Relaxed structures: amorphous SiO2/HfO2 with an oxide layer of 75% Mg and 25% Al

Each slab has the added oxide between SiO2 below and HfO2 above. Learned potentials melted, quenched and relaxed it. DFT then relaxed only its middle, for up to 12 steps.

A slab (Al2Hf24Mg6O105Si24), relaxed in r2SCAN:
161
Lattice="10.5 0 0 0 10.5 0 0 0 28" pbc="T T F"
O 7.549 8.555 5.079
O 10.416 8.448 5.216
O 9.002 6.321 5.26
O 5.518 10.246 5.423
O 6.22 2.295 5.61
Si 8.935 7.883 5.62
O 3.552 1.296 5.72
O 8.865 1.651 5.803
O 2.268 9.375 5.832
O 0.997 1.225 5.949
O 2.024 6.709 5.873
O 0.493 4.634 6.019
Si 5.123 1.172 6.101
O 8.237 4.099 6.07
Si 1.264 8.144 6.119
Si 6.49 9.203 6.158
Si 7.66 2.62 6.322
Si 9.44 5.14 6.288
Si 2.34 0.419 6.354
Si 1.809 5.321 6.739
Si 10.136 1.412 6.774
O 3.163 4.462 7.041
O 5.609 8.139 7.013
O 8.773 8.165 7.228
O 7.305 10.165 7.206
O 9.89 0.076 7.652
O 5.156 1.197 7.738
O 0.75 8.021 7.668
O 10.246 2.674 7.802
O 9.471 5.821 7.766
O 7.465 2.416 7.926
Si 8.641 9.618 7.93
O 2.434 0.303 7.964
O 1.423 5.681 8.292
O 5.323 3.706 8.439
Si 4.047 4.688 8.433
O 4.529 6.225 8.445
Si 0.167 6.698 8.465
Si 5.025 7.752 8.489
Si 6.013 2.256 8.635
O 3.753 8.69 8.906
Si 2.95 10.001 9.301
Si 10.347 2.647 9.434
O 6.165 7.912 9.551
O 8.61 9.515 9.561
O 3.187 4.314 9.712
O 9.195 1.595 9.902
O 1.391 2.313 9.954
O 10.238 7.02 9.986
O 3.989 0.323 10.242
O 6.002 1.93 10.203
O 10.014 4.009 10.247
O 1.711 9.637 10.304
Si 8.859 0.23 10.655
Si 2.491 3.306 10.71
Mg 7.195 8.467 10.915
Si 4.758 1.408 11.12
O 7.449 10.497 11.438
O 3.651 2.512 11.501
Si 9.964 7.053 11.6
O 9.965 10.49 11.739
Si 0.088 4.126 11.797
O 1.71 4.201 11.785
Si 1.705 9.214 11.881
O 8.456 7.48 12.009
O 0.573 8.078 12.223
O 10.135 5.586 12.306
O 3.125 8.522 12.258
O 5.408 0.945 12.533
O 10.265 2.761 12.596
Al 0.199 1.092 12.836
O 6.159 8.832 12.771
O 1.66 0.019 12.925
Si 6.617 10.398 12.875
Mg 7.28 7.123 13.675
Hf 4.226 8.505 13.844
O 7.642 0.23 14.062
O 5.21 6.827 14.113
O 10.241 0.708 14.499
O 8.342 5.482 14.634
O 4.977 10.126 14.662
Mg 1.571 10.406 14.991
Si 8.741 0.875 15.095
O 8.232 2.402 15.203
O 7.978 8.1 15.308
O 2.704 8.62 15.331
O 2.746 1.401 15.516
O 5.778 4.472 15.485
Al 4.765 5.825 15.466
Mg 9.371 6.738 15.595
O 3.077 5.423 15.71
Hf 4.596 1.056 15.897
Hf 7.621 4.154 15.87
O 8.765 0.238 16.596
O 5.817 2.393 16.835
O 0.491 6.722 16.8
O 5.463 6.927 16.819
O 0.618 3.212 16.983
O 1.01 10.006 16.972
Hf 1.871 4.85 17.119
Hf 7.199 8.201 17.057
O 6.138 10.067 17.098
Hf 1.992 8.226 17.193
Mg 1.989 1.71 17.381
O 8.331 6.339 17.369
Mg 7.409 1.419 17.627
O 8.227 3.534 17.743
O 3.788 0.925 17.82
O 3.106 3.498 17.96
O 2.741 6.351 18.195
O 3.586 8.66 18.313
O 8.739 8.613 18.379
Hf 10.002 10.244 18.424
Hf 4.922 3.066 18.531
Hf 9.918 3.016 18.601
Hf 4.63 6.732 18.644
Hf 9.846 6.789 18.601
Hf 4.953 10.079 18.694
O 8.844 1.277 18.925
O 0.846 1.379 19.034
O 5.588 4.904 19.001
O 0.366 4.953 18.991
O 0.709 8.345 19.017
O 6.018 8.256 19.106
O 5.991 1.383 19.19
O 4.747 3.13 20.748
O 9.999 3.133 20.738
O 4.749 6.627 20.747
O 10 6.626 20.738
O 4.752 10.127 20.746
O 10.003 10.125 20.738
O 2.027 3.121 20.94
O 7.274 3.126 20.943
O 2.027 6.621 20.942
O 7.276 6.624 20.944
O 2.03 10.122 20.937
O 7.277 10.124 20.939
Hf 0.917 1.371 21.222
Hf 6.164 1.374 21.232
Hf 0.914 4.872 21.225
Hf 6.162 4.875 21.233
Hf 0.917 8.371 21.223
Hf 6.165 8.375 21.231
Hf 3.498 3.12 22.332
Hf 8.752 3.125 22.325
Hf 3.499 6.621 22.332
Hf 8.753 6.623 22.327
Hf 3.499 10.121 22.329
Hf 8.753 10.123 22.323
O 4.795 1.374 22.703
O 10.047 1.377 22.692
O 4.793 4.875 22.706
O 10.046 4.877 22.699
O 4.795 8.373 22.703
O 10.047 8.373 22.694
O 2.353 1.369 22.753
O 7.608 1.374 22.753
O 2.352 4.869 22.755
O 7.605 4.874 22.756
O 2.353 8.373 22.753
O 7.607 8.376 22.754

A slab (Al2Hf24Mg6O105Si24), relaxed in r2SCAN:
161
Lattice="10.5 0 0 0 10.5 0 0 0 28" pbc="T T F"
O 5.884 4.93 5.183
O 6.747 2.186 5.269
O 7.482 9.965 5.335
O 4.007 6.961 5.467
O 6.456 7.503 5.481
O 4.28 2.982 5.632
O 2.08 8.963 5.675
O 2.395 1.121 5.751
Si 5.82 3.424 5.838
O 1.711 3.65 5.835
O 1.597 6.34 5.804
Si 5.43 6.338 5.91
Si 7.099 0.85 6.135
Si 7.484 8.54 6.147
Si 2.645 7.499 6.157
O 8.898 7.745 6.193
Si 2.865 2.581 6.272
O 9.919 5.189 6.254
Si 1.023 4.974 6.446
Si 1.762 10.338 6.506
O 0.201 0.15 6.835
O 5.765 0.5 7.035
Si 9.241 6.435 7.084
O 8.332 1.097 7.155
O 6.34 3.605 7.379
O 5.428 6.012 7.525
O 7.07 8.876 7.695
O 7.943 5.783 7.775
O 2.886 7.628 7.761
O 3.097 2.569 7.871
O 2.472 10.2 7.949
Si 9.657 0.679 7.965
O 1.308 4.886 8.048
Si 6.574 5.019 8.162
O 10.321 6.966 8.205
Si 6.027 9.979 8.285
Si 3.154 8.936 8.683
O 10.076 2.051 8.76
O 4.735 9.194 8.813
Si 0.501 5.749 9.141
O 9.594 10.014 9.062
Si 3.319 2.694 9.425
O 6.832 0.146 9.491
O 6.278 4.932 9.733
O 9.996 4.635 9.76
O 4.653 2.003 9.935
Si 9.667 3.039 10.033
O 2.482 8.678 10.118
O 8.055 3.169 10.328
O 1.414 6.313 10.34
O 2.413 3.468 10.386
Si 9.974 9.789 10.631
O 10.287 8.188 10.752
Si 7.031 4.229 11
Si 1.381 7.832 10.966
Si 7.058 10.083 11.004
O 6.671 8.53 11.105
O 0.678 0.018 11.334
O 10.32 2.56 11.396
Si 5.184 1.907 11.535
O 8.619 10.269 11.458
O 6.167 0.672 11.799
O 5.946 3.334 11.824
O 7.599 5.512 11.901
Mg 1.391 3.462 12.031
Al 6.702 7.141 12.135
O 3.883 1.662 12.388
O 1.686 7.848 12.527
Mg 10.322 1.007 12.762
O 5.109 6.797 12.752
Mg 9.304 5.796 13.285
O 0.323 4.486 13.394
O 7.637 7.699 13.541
O 1.691 2.173 13.648
Al 3.209 1.329 13.947
O 6.972 10.383 14.229
Si 4.63 6.925 14.262
Hf 1.283 8.491 14.345
O 10.43 9.944 14.308
O 9.511 1.969 14.381
Si 7.066 8.832 14.564
O 2.893 10.2 14.609
O 10.474 6.968 14.689
O 3.229 7.543 14.727
Hf 0.494 3.201 14.879
O 4.401 2.147 15.003
O 4.855 5.494 15.025
O 5.55 8.197 14.998
O 8.574 5.393 15.111
Mg 6.142 1.208 15.394
Mg 6.758 5.405 15.649
Hf 9.271 0.433 15.732
O 8.099 8.94 15.838
Si 9.848 6.042 15.892
Hf 3.746 9.201 16.148
Hf 4.119 3.754 16.21
O 0.277 4.779 16.288
O 2.163 3.367 16.354
O 7.752 1.548 16.518
O 6.218 3.737 16.461
O 1.721 8.333 16.452
O 0.328 1.373 16.649
O 5.337 10.408 16.773
O 6.913 6.816 16.989
O 9.727 6.868 17.283
O 9.615 9.818 17.644
Hf 8.329 8.236 17.66
O 2.958 10.445 17.657
O 3.983 5.385 17.776
O 3.97 7.904 17.812
O 4.267 2.494 17.923
Hf 7.427 3.001 17.872
Hf 2.119 7.058 18.007
Hf 0.731 3.517 18.061
O 9.284 3.483 18.067
Hf 0.966 0.019 18.184
Hf 5.58 6.744 18.418
Hf 4.745 0.661 18.472
O 1.494 5.207 18.852
O 6.76 8.465 18.941
O 6.549 1.593 18.989
O 1.395 1.794 18.99
O 6.393 4.93 18.962
O 1.452 8.609 18.994
Mg 4.443 4.024 19.088
O 0.102 3.402 20.607
O 5.353 3.401 20.601
O 0.104 6.9 20.596
O 5.355 6.902 20.594
O 0.105 10.414 20.597
O 5.357 10.412 20.599
O 2.626 3.401 20.801
O 7.878 3.405 20.804
O 2.626 6.898 20.785
O 7.877 6.906 20.792
O 2.63 10.405 20.788
O 7.88 10.408 20.795
Hf 1.51 1.652 21.087
Hf 6.762 1.656 21.089
Hf 1.51 5.149 21.086
Hf 6.762 5.154 21.084
Hf 1.514 8.652 21.074
Hf 6.765 8.656 21.082
Hf 4.097 3.399 22.184
Hf 9.346 3.404 22.19
Hf 4.095 6.899 22.173
Hf 9.346 6.905 22.179
Hf 4.096 10.401 22.178
Hf 9.349 10.406 22.182
O 0.138 8.656 22.541
O 5.385 8.653 22.546
O 2.946 1.647 22.613
O 0.138 1.651 22.561
O 5.386 1.653 22.558
O 8.198 1.654 22.617
O 0.136 5.156 22.558
O 2.947 5.154 22.61
O 5.386 5.153 22.55
O 8.196 5.16 22.612
O 2.947 8.649 22.599
O 8.199 8.655 22.61

A slab (Al2Hf24Mg6O105Si24), relaxed in r2SCAN:
161
Lattice="10.5 0 0 0 10.5 0 0 0 28" pbc="T T F"
O 0.84 8.941 5.11
O 9.098 7.178 5.353
O 5.346 7.885 5.429
O 3.725 9.862 5.374
O 8.989 4.465 5.615
O 6.382 10.398 5.564
O 1.665 0.791 5.677
O 8.192 1.866 5.77
O 2.261 3.598 5.842
O 4.191 5.452 5.806
O 6.791 5.821 5.83
Si 2.143 9.735 5.815
Si 9.937 8.491 5.889
Si 5.168 9.394 5.997
O 8.937 9.77 5.979
Si 8.383 5.905 6.099
Si 5.375 6.476 6.228
Si 7.77 0.373 6.278
Si 1.586 2.216 6.439
Si 9.028 3.075 6.467
O 0.037 2.566 6.645
Si 2.922 4.879 6.633
O 1.899 6.135 6.872
O 2.336 8.826 7.176
O 10.449 7.977 7.344
O 5.347 9.317 7.626
O 8.534 5.994 7.725
Si 1.474 7.513 7.652
O 2.355 1.893 7.826
O 5.153 6.781 7.825
O 7.542 0.557 7.874
O 8.458 3.424 7.965
O 3.437 4.273 8.064
Si 5.214 8.133 8.74
Si 8.52 4.809 8.835
Si 2.932 2.97 8.879
O 1.549 7.329 9.255
O 10.034 4.894 9.445
Si 7.404 10.468 9.382
O 6.504 8.721 9.701
O 1.833 3.736 9.774
O 4.109 7.846 9.824
O 8.881 9.953 9.77
O 3.834 2.158 9.935
O 7.452 4.802 9.975
O 6.597 0.775 10.446
O 3.264 10.157 10.369
Si 0.62 4.43 10.513
Si 1.165 7.329 10.834
Si 2.995 1.148 10.938
O 1.427 1.391 10.951
O 10.293 8.133 11.112
Si 3.665 8.779 11.066
O 1.027 5.793 11.337
Si 9.342 9.443 11.257
Si 6.487 8.286 11.431
O 0.059 3.395 11.626
Mg 6.683 4.949 11.657
O 6.254 6.779 11.674
O 2.397 8.012 11.692
O 7.892 8.937 11.911
O 10.117 0.117 12.004
Mg 5.735 1.515 11.989
O 5.034 9.019 11.999
Si 0.306 1.676 12.195
O 3.797 1.245 12.345
O 5.985 3.286 12.651
O 9.297 2.124 13
Mg 9.479 4.099 13.19
O 1.378 1.818 13.428
O 7.692 4.897 13.526
Al 3.048 1.105 13.996
O 7.867 0.067 14.098
Si 6.621 3.722 14.092
O 2.49 9.906 14.198
Si 8.664 1.444 14.344
Mg 4.467 9.144 14.427
O 7.524 2.539 14.729
O 0.081 4.589 14.699
O 4.784 0.553 14.786
O 5.902 7.933 14.926
O 8.572 7.417 14.965
O 0.984 7.862 14.981
Mg 1.088 2.786 15.141
O 5.691 4.497 15.148
Mg 6.905 6.189 15.052
O 9.937 1.352 15.321
O 3.007 2.209 15.375
Hf 7.568 9.086 15.372
Hf 10.262 6.389 15.512
Si 1.948 9.037 15.476
O 3.401 8.481 16.037
Hf 4.534 1.563 16.557
O 1.246 9.872 16.73
O 8.77 9.85 16.796
O 8.908 5.603 16.855
O 6.102 2.729 17.021
O 6.352 6.125 17.01
O 6.241 9.407 16.982
O 0.929 2.625 17.146
O 0.952 5.889 17.087
Hf 10.026 0.87 17.347
O 8.921 2.646 17.296
Al 5.233 4.484 17.329
Hf 4.993 7.685 17.287
O 3.95 5.844 17.556
O 3.799 3.303 17.666
Hf 10.11 4.242 17.73
O 3.387 0.712 18.015
Hf 2.305 2.479 18.603
Hf 7.373 2.515 18.623
Hf 7.694 6.159 18.603
Hf 2.235 6.297 18.577
O 8.618 7.873 18.64
O 3.496 8.078 18.626
Hf 2.178 9.565 18.605
Hf 7.552 9.58 18.597
O 8.727 0.772 18.885
O 0.958 0.799 19.025
O 6.172 4.375 18.969
O 6.11 7.803 19.045
O 1.034 7.909 19.047
O 6.206 0.871 19.066
O 1.276 4.351 19.08
O 8.826 4.447 19.165
O 2.123 2.611 20.715
O 7.372 2.622 20.707
O 2.125 6.117 20.714
O 7.375 6.108 20.707
O 2.121 9.613 20.715
O 7.369 9.61 20.706
O 4.845 2.615 20.902
O 10.098 2.615 20.901
O 4.848 6.114 20.9
O 10.101 6.116 20.906
O 4.844 9.615 20.902
O 10.095 9.615 20.901
Hf 0.715 0.865 21.197
Hf 5.961 0.865 21.19
Hf 0.717 4.365 21.198
Hf 5.968 4.364 21.192
Hf 0.717 7.866 21.199
Hf 5.964 7.865 21.189
Hf 3.383 2.613 22.297
Hf 8.63 2.614 22.291
Hf 3.385 6.113 22.295
Hf 8.63 6.112 22.293
Hf 3.38 9.613 22.298
Hf 8.628 9.613 22.29
O 2.089 0.863 22.669
O 4.531 0.864 22.722
O 7.338 0.866 22.655
O 9.778 0.864 22.719
O 2.094 4.366 22.667
O 4.536 4.363 22.72
O 7.341 4.366 22.668
O 9.782 4.362 22.721
O 2.091 7.866 22.671
O 4.534 7.863 22.719
O 7.339 7.862 22.659
O 9.78 7.866 22.723

A slab (Al2Hf24Mg6O105Si24), relaxed in r2SCAN:
161
Lattice="10.5 0 0 0 10.5 0 0 0 28" pbc="T T F"
O 9.739 0.756 5.185
O 1.187 9.284 5.314
O 9.006 8.667 5.512
O 8.738 3.546 5.611
O 8.251 6.157 5.596
Si 10.173 9.781 5.771
O 3.973 8.956 5.914
O 6.047 0.08 6.029
O 2.245 6.961 5.971
Si 9.345 2.083 6.095
O 5.645 2.652 6.121
O 3.972 4.904 6.12
O 6.487 8.022 6.183
Si 2.411 8.58 6.186
Si 8.047 7.609 6.309
Si 8.325 4.835 6.533
O 3.032 2.526 6.639
Si 5.438 9.182 6.589
Si 6.451 1.424 6.833
O 0.265 2.458 6.761
Si 4.377 3.445 6.753
Si 2.793 5.747 6.9
O 8.058 1.578 6.955
Si 1.647 2.975 7.394
O 1.712 4.614 7.371
O 6.914 4.845 7.38
O 10.213 9.863 7.392
O 9.506 5.06 7.646
O 2.159 9.079 7.722
O 8.411 7.379 7.918
O 3.34 6.514 8.212
O 5.422 9.258 8.232
O 4.755 3.789 8.313
O 0.404 7.352 8.315
Si 0.667 8.96 8.336
O 5.941 1.275 8.366
Si 9.608 6.411 8.544
O 1.731 2.239 8.823
Si 6.05 4.673 8.761
Si 5.17 0.074 9.128
O 3.613 0.481 9.252
O 5.542 6.072 9.403
Si 3.963 6.351 9.691
O 6.988 3.892 9.83
O 0.586 9.637 9.767
Si 2.709 1.611 9.953
O 9.348 6.092 10.107
O 3.422 5.114 10.581
O 3.601 7.632 10.627
O 5.766 10.269 10.572
O 3.645 2.626 10.756
O 1.82 0.964 11.142
O 9.003 8.518 11.051
Si 0.897 10.146 11.239
Si 6.92 3.461 11.398
Si 8.768 6.97 11.364
O 7.091 1.844 11.505
Si 3.933 3.955 11.601
O 7.223 6.747 11.779
Si 6.149 0.581 11.939
O 5.504 4.027 11.947
O 1.722 8.985 12.018
O 10.11 0.163 12.101
Si 2.928 7.888 12.107
O 8.069 4.068 12.348
Al 8.756 9.536 12.401
Mg 6.039 8.068 12.68
O 7.067 9.898 12.653
O 4.908 1.008 12.78
Mg 9.682 3.17 12.84
O 2.241 6.567 12.762
O 9.541 6.63 12.803
O 0.634 4.301 12.925
O 3.219 4.151 13.033
O 4.097 8.542 13.016
Si 1.919 5.065 13.389
Mg 7.815 5.677 13.46
Mg 3.542 0.035 13.582
O 9.322 9.043 14.025
Mg 10.36 0.282 14.117
O 9.263 1.892 14.197
O 1.729 0.298 14.346
O 6.578 6.99 14.287
Hf 10.07 7.315 14.686
O 1.796 5.452 15.015
O 8.909 5.733 15.27
O 1.41 8.055 15.287
O 3.932 0.08 15.511
O 4.4 6.331 15.611
Si 5.946 6.782 15.715
Al 2.721 6.92 15.747
O 6.923 10.451 16.047
Hf 8.999 2.009 16.111
Hf 1.989 10.055 16.12
O 10.13 0.209 16.213
O 7.41 3.167 16.585
O 10.179 3.464 16.568
O 9.553 8.051 16.617
O 6.241 8.104 16.697
O 3.397 8.53 16.746
O 3.249 3.473 16.819
O 6.537 5.663 16.786
Hf 5.148 10.006 16.88
Hf 8.484 9.757 17.003
Hf 1.438 4.39 17.085
Hf 8.56 4.903 17.171
Mg 4.609 4.867 17.322
O 2.522 6.138 17.393
O 2.331 0.728 17.689
O 10.476 5.702 17.696
O 8.3 1.058 17.951
O 5.155 1.12 18.063
Hf 3.329 2.26 18.428
Hf 6.826 2.388 18.459
Hf 10.051 7.451 18.501
Hf 3.266 7.626 18.546
O 8.276 6.342 18.612
Hf 6.503 7.237 18.588
O 4.809 6.282 18.711
O 1.364 8.428 18.827
O 8.38 8.862 18.841
O 1.696 3.588 18.874
O 5.05 3.551 18.857
O 8.223 3.767 18.928
O 4.99 8.883 18.868
O 3.194 2.416 20.584
O 6.682 2.413 20.587
O 10.169 2.415 20.581
O 3.204 7.668 20.577
O 6.694 7.665 20.582
O 10.184 7.666 20.579
O 3.192 4.943 20.78
O 6.688 4.944 20.785
O 10.186 4.941 20.779
O 3.189 10.195 20.77
O 6.688 10.195 20.779
O 10.185 10.194 20.772
Hf 1.437 3.835 21.064
Hf 4.939 3.83 21.073
Hf 8.434 3.829 21.07
Hf 1.438 9.085 21.057
Hf 4.94 9.08 21.06
Hf 8.436 9.08 21.063
Hf 3.186 1.166 22.165
Hf 6.684 1.167 22.172
Hf 10.181 1.167 22.164
Hf 3.195 6.421 22.164
Hf 6.692 6.42 22.171
Hf 10.19 6.419 22.165
O 1.428 2.465 22.531
O 4.934 2.463 22.549
O 8.427 2.464 22.548
O 1.445 7.719 22.528
O 4.945 7.717 22.54
O 8.441 7.716 22.542
O 1.435 0.026 22.582
O 4.931 0.02 22.588
O 8.437 0.021 22.59
O 1.441 5.279 22.588
O 4.939 5.275 22.596
O 8.443 5.273 22.594

A slab (Al2Hf24Mg6O105Si24), relaxed in r2SCAN:
161
Lattice="10.5 0 0 0 10.5 0 0 0 28" pbc="T T F"
O 8.508 2.124 5.302
O 8 7.351 5.312
O 0.157 7.94 5.269
O 2.84 7.321 5.352
O 0.565 1.267 5.456
O 5.884 2.443 5.541
O 5.411 6.386 5.517
O 2.162 9.77 5.466
O 3.276 1.653 5.672
O 7.429 4.682 5.67
O 9.048 9.944 5.667
Si 1.643 8.293 5.849
Si 9.534 1 5.934
Si 9.2 8.319 5.918
Si 7.337 3.072 5.975
Si 6.974 6.236 5.988
Si 1.981 0.748 6.081
Si 3.934 6.487 6.211
O 3.195 5.057 6.436
Si 4.66 1.943 6.491
O 4.979 0.571 7.307
O 1.437 8.235 7.446
O 9.583 1.3 7.538
O 9.196 7.953 7.521
O 7.467 2.858 7.583
O 4.41 3.12 7.58
O 7.012 6.582 7.589
O 1.915 0.639 7.727
Si 3.121 4.091 7.724
O 4.149 7.168 7.653
O 1.792 3.168 7.856
O 7.395 0.229 8.153
Si 8.22 1.629 8.341
Si 8.152 7.243 8.55
Si 5.835 0.018 8.56
Si 1.863 1.843 8.818
O 5.458 9.028 8.862
Si 1.478 8.131 9.038
O 3.349 4.847 9.146
Si 4.426 7.823 9.067
O 8.908 5.938 9.191
O 0.824 6.765 9.569
O 2.999 8.342 9.581
O 0.721 9.377 9.698
O 0.608 1.79 9.83
Mg 4.858 2.869 9.843
O 7.805 8.168 9.81
O 5.653 0.994 9.889
O 3.106 1.901 9.868
O 8.546 1.854 9.884
O 5.041 6.691 9.994
Si 10.107 5.958 10.307
Si 4.086 5.493 10.56
Si 9.839 1.553 10.851
O 0.106 4.616 10.921
O 4.936 4.273 11.071
Si 0.91 9.7 11.281
Si 8.04 7.768 11.376
O 10.072 0.075 11.498
O 2.204 0.116 11.623
Si 5.729 0.76 11.611
Si 2.825 1.599 11.553
O 3.062 6.282 11.555
O 9.367 6.854 11.552
O 5.564 9.673 11.848
O 4.36 1.53 12.021
O 1.174 8.283 12.032
O 9.651 2.465 12.149
O 6.663 7.231 12.097
O 6.951 1.48 12.229
O 2.034 2.785 12.193
O 8.105 9.069 12.358
Si 2.134 7.083 12.638
Si 6.522 8.74 12.812
Hf 0.466 3.875 12.906
Mg 7.994 2.706 13.213
O 1.187 5.859 13.236
O 9.104 4.623 13.633
Mg 9.565 6.553 13.987
O 2.816 7.702 13.97
O 6.197 8.863 14.316
O 0.645 3.171 14.723
O 0.944 0.211 15.02
O 7.446 2.99 15.051
Mg 2.022 6.196 15.11
Mg 2.338 9.423 15.144
Al 8.314 4.527 15.231
O 7.996 6.285 15.363
O 0.293 6.991 15.428
Mg 5.367 9.961 15.551
O 3.648 0.297 15.828
Hf 0.697 1.708 16.114
O 3.058 5.61 16.596
O 6.094 0.799 16.75
O 9.056 3.932 16.714
O 9.306 1.25 16.842
O 2.418 2.771 16.901
O 2.318 8.334 16.94
O 5.697 8.541 16.927
Hf 7.497 7.372 17.041
O 9.175 8.824 16.963
Hf 4.223 1.876 17.122
Hf 7.533 2.314 17.087
O 5.682 3.34 17.147
Hf 0.234 7.427 17.326
Hf 4.247 6.964 17.551
O 6.138 6.006 17.692
O 0.939 0.503 17.971
O 8.994 6.445 17.997
O 0.858 5.726 18.202
Hf 2.407 4.356 18.307
Hf 9.461 10.261 18.331
O 4.096 0.457 18.543
Hf 9.55 4.583 18.515
Hf 2.41 9.743 18.467
Hf 6.015 9.96 18.511
Al 5.584 4.451 18.637
O 7.649 0.679 18.675
O 4.076 3.15 18.933
O 0.601 3.319 18.905
O 7.616 3.524 18.853
O 4.032 5.596 18.913
O 7.425 8.52 18.896
O 0.56 8.686 18.936
O 4.06 8.423 18.958
O 2.328 4.457 20.563
O 5.825 4.464 20.561
O 9.327 4.458 20.558
O 2.329 9.705 20.562
O 5.827 9.713 20.559
O 9.323 9.709 20.559
O 9.326 7.181 20.75
O 2.326 1.928 20.755
O 5.826 1.936 20.753
O 9.327 1.931 20.755
O 2.326 7.178 20.756
O 5.826 7.186 20.759
Hf 0.577 3.045 21.044
Hf 4.075 3.048 21.044
Hf 7.577 3.049 21.042
Hf 0.577 8.294 21.041
Hf 4.075 8.297 21.046
Hf 7.577 8.299 21.042
Hf 2.326 0.459 22.146
Hf 5.826 0.463 22.143
Hf 9.325 0.46 22.144
Hf 2.325 5.708 22.148
Hf 5.825 5.712 22.147
Hf 9.326 5.711 22.142
O 0.576 4.415 22.516
O 4.077 4.416 22.519
O 7.576 4.417 22.516
O 0.575 9.665 22.513
O 4.077 9.666 22.519
O 7.576 9.667 22.517
O 0.576 1.606 22.574
O 4.075 1.608 22.57
O 7.575 1.61 22.568
O 0.573 6.857 22.571
O 4.074 6.858 22.574
O 7.579 6.859 22.569

A slab (Al2Hf24Mg6O105Si24), relaxed in r2SCAN:
161
Lattice="10.5 0 0 0 10.5 0 0 0 28" pbc="T T F"
O 2.934 7.616 5.002
O 2.021 5.082 5.155
O 2.283 10.496 5.37
O 10.009 3.853 5.521
O 4.697 5.555 5.56
Si 3.159 6.142 5.685
O 1.854 2.555 5.775
O 7.084 4.106 5.776
Si 2.674 8.983 5.883
Si 1.091 3.98 5.954
O 6.705 0.15 6.134
O 4.266 1.364 6.341
O 9.384 10.019 6.33
Si 2.622 1.268 6.354
Si 8.585 3.684 6.367
Si 6.032 5.204 6.45
O 4.204 9.258 6.461
Si 5.177 0.056 6.74
O 8.49 2.088 6.711
O 6.965 6.523 6.703
O 1.292 8.655 6.715
Si 8.154 0.487 6.861
O 9.471 7.399 6.933
Si 10.236 8.835 7.126
O 2.877 6.383 7.273
O 1.141 4.42 7.52
O 8.774 4.814 7.547
Si 8.352 6.4 7.566
O 2.164 1.002 7.913
O 5.543 4.683 7.923
Si 2.068 5.465 8.336
O 5.476 10.496 8.303
O 8.065 0.122 8.44
O 10.206 9.215 8.707
O 3.953 2.64 8.827
O 7.946 6.872 9.041
Si 4.62 4.098 9.145
O 1.022 6.351 9.201
Si 2.907 1.48 9.279
O 3.207 4.914 9.361
Si 9.143 10.106 9.496
Si 5.394 0.287 9.923
O 9.73 0.993 10.043
O 3.774 0.427 10.115
O 1.746 1.927 10.346
O 6.167 1.6 10.543
O 5.447 4.044 10.525
Si 8.215 7.428 10.52
O 8.59 9.008 10.518
Si 0.633 6.564 10.774
O 5.855 9.539 10.799
O 9.476 6.534 11.058
Si 0.325 1.371 11.15
O 1.205 8.001 11.197
Si 6.298 2.977 11.47
O 6.931 7.314 11.478
Mg 1.828 3.539 11.619
O 0.963 5.221 11.56
O 0.041 2.724 11.901
O 7.777 3.541 11.852
O 0.494 0.004 11.979
Mg 9.552 4.432 12.06
Si 6.386 8.746 12.12
Si 1.277 9.106 12.399
O 2.76 9.572 12.662
O 7.654 9.44 12.824
O 3.739 6.171 12.934
O 5.819 2.842 13.031
O 3.054 3.567 13.073
O 5.184 8.564 13.18
O 0.371 8.484 13.614
Al 7.6 3.307 13.825
Si 2.943 5.034 13.752
O 9.106 4.465 13.996
Al 3.811 9.71 14.02
Mg 4.223 2.318 14.154
Hf 8.984 9.342 14.241
O 1.454 5.415 14.307
O 5.137 0.435 14.444
O 8.238 1.773 14.397
O 6.825 6.712 14.387
Hf 4.899 6.859 14.439
O 1.011 2.403 14.5
O 2.607 0.351 15.033
O 3.543 8.265 15.02
O 10.233 0.214 15.062
O 3.914 5.06 15.099
Mg 0.582 7.085 15.248
Si 1.147 1.023 15.283
Hf 0.211 4.049 15.346
O 6.986 4.107 15.375
O 9.154 7.842 15.45
O 7.367 9.722 15.589
Hf 8.048 5.876 15.705
Si 5.992 0.07 15.814
O 4.04 2.584 16.156
Hf 8.71 1.372 16.268
O 10.005 5.691 16.265
O 6.654 1.341 16.647
Mg 5.922 3.095 16.578
O 4.774 9.958 16.74
O 9.631 3.019 16.817
O 1.126 1.297 16.904
O 1.661 3.974 16.879
O 4.72 6.676 16.929
O 1.831 6.987 16.895
Hf 3.559 4.783 17.148
Hf 3.34 8.297 17.054
Hf 3.31 1.064 17.337
O 7.428 6.786 17.344
Mg 8.394 8.602 17.297
O 9.257 10.366 17.496
O 2.225 9.791 17.718
O 5.148 3.99 18.052
O 10.415 8.307 18.521
O 6.818 9.128 18.506
Hf 0.686 3.193 18.563
Hf 0.428 10.287 18.631
Hf 0.916 6.587 18.738
Hf 5.968 7.212 18.701
O 4.6 1.052 18.893
O 2.298 1.897 18.912
O 2.652 5.236 18.871
O 3.696 7.959 18.989
O 10.065 1.647 19.232
O 7.82 4.403 19.227
O 10.378 4.989 19.152
Hf 6.141 3.756 19.86
O 5.197 5.712 19.94
Hf 6.018 10.422 19.853
O 6.96 1.84 20.037
O 7.553 6.939 20.198
O 5.53 8.337 20.48
O 2.003 10.146 20.479
O 1.638 3.501 20.604
O 1.857 6.761 20.619
O 10.014 10.121 20.602
Hf 3.215 1.509 20.741
Hf 8.82 1.367 20.893
O 4.263 3.328 20.893
Hf 3.157 5.122 20.918
Hf 8.853 5.189 20.858
O 9.9 6.979 20.856
Hf 3.446 8.546 20.927
O 9.509 3.285 21.098
O 4.441 10.47 21.165
Hf 8.516 8.489 21.264
O 7.513 10.282 21.262
O 6.944 4.702 21.638
Hf 6.071 6.566 21.717
O 4.075 6.712 21.979
Hf 0.821 10.219 22.192
Hf 0.646 3.334 22.298
Hf 0.76 6.872 22.317
O 2.034 1.551 22.404
O 10.029 1.369 22.586
O 2.026 4.976 22.627
O 10.05 5.16 22.639
O 2.115 8.597 22.558
O 7.346 7.692 22.669
O 10.088 8.629 22.742
